Relaxed surfaces of LiAl2SbTe2 (I-4m2)

Miller indices refer to the conventional cell with roughly a = 4.3 Å, c = 18.7 Å. A slab's termination, or an adsorbate's site, needn't be the most stable one. Unless it was free, the lattice is the bulk crystal's, which may come from another functional.

A (001) slab (8 Al, 4 Li, 4 Sb and 8 Te atoms), relaxed in r2SCAN+rVV10:
24
Lattice="5.9959 0 0 0 5.9959 0 0 0 32.9455" pbc="T T F"
Li 0 0 7.448
Te 4.34 1.656 8.475
Te 1.656 4.34 8.475
Al 2.998 0 10.054
Al 0 2.998 10.054
Sb 1.485 1.485 11.629
Sb 4.511 4.511 11.629
Al 0 0 13.222
Al 2.998 2.998 13.18
Te 4.488 1.508 14.773
Te 1.508 4.488 14.773
Li 2.998 0 16.473
Li 0 2.998 16.473
Te 1.49 1.49 18.173
Te 4.506 4.506 18.173
Al 2.998 2.998 19.724
Al 0 0 19.766
Sb 4.483 1.513 21.317
Sb 1.513 4.483 21.317
Al 2.998 0 22.891
Al 0 2.998 22.891
Te 1.342 1.342 24.471
Te 4.654 4.654 24.471
Li 2.998 2.998 25.498

A (116) slab (10 Al, 5 Li, 5 Sb and 10 Te atoms), relaxed in r2SCAN+rVV10:
30
Lattice="5.9959 0 0 0 12.9611 0 0 0 22.9651" pbc="T T F"
Te 1.287 6.57 6.631
Sb 1.64 2.4 6.721
Te 1.725 11.079 7.002
Li 0.1 8.871 7.188
Al 0.246 4.486 7.508
Al 0.463 0.289 7.625
Li 2.66 6.771 8.985
Al 2.851 2.386 9.115
Te 4.302 4.586 9.228
Sb 4.451 0.258 9.308
Te 4.449 8.85 9.303
Al 2.988 11.018 9.316
Te 1.49 2.474 11.414
Al 5.944 0.357 11.492
Li 5.826 4.64 11.483
Al 5.944 8.922 11.473
Sb 1.442 11.12 11.483
Te 1.49 6.805 11.551
Al 2.988 11.223 13.649
Te 4.449 0.429 13.663
Te 4.302 4.694 13.737
Sb 4.451 9.021 13.657
Al 2.851 6.894 13.85
Li 2.66 2.509 13.98
Al 0.463 8.991 15.34
Al 0.246 4.794 15.457
Li 0.1 0.408 15.777
Te 1.725 11.162 15.964
Sb 1.64 6.879 16.244
Te 1.287 2.71 16.334

A (001) slab (12 Al, 6 Li, 6 Sb and 12 Te atoms), relaxed in r2SCAN+rVV10 with the first 14 atoms held:
36
Lattice="5.9959 0 0 0 5.9959 0 0 0 42.2783" pbc="T T F"
Li 2.998 0 16.473
Li 0 2.998 16.473
Te 1.499 1.499 18.064
Te 4.497 4.497 18.064
Al 0 0 19.604
Al 2.998 2.998 19.604
Sb 4.497 1.499 21.139
Sb 1.499 4.497 21.139
Al 2.998 0 22.675
Al 0 2.998 22.675
Te 1.499 1.499 24.214
Te 4.497 4.497 24.214
Li 0 0 25.806
Li 2.998 2.998 25.806
Li 0 0 7.448
Te 4.34 1.656 8.475
Te 1.656 4.34 8.475
Al 2.998 0 10.054
Al 0 2.998 10.054
Sb 1.485 1.485 11.629
Sb 4.511 4.511 11.629
Al 0 0 13.222
Al 2.998 2.998 13.18
Te 4.488 1.508 14.773
Te 1.508 4.488 14.773
Te 4.488 1.49 27.505
Te 1.508 4.506 27.505
Al 2.998 0 29.098
Al 0 2.998 29.056
Sb 1.485 1.513 30.649
Sb 4.511 4.483 30.649
Al 0 0 32.224
Al 2.998 2.998 32.224
Te 4.34 1.342 33.804
Te 1.656 4.654 33.804
Li 0 2.998 34.831
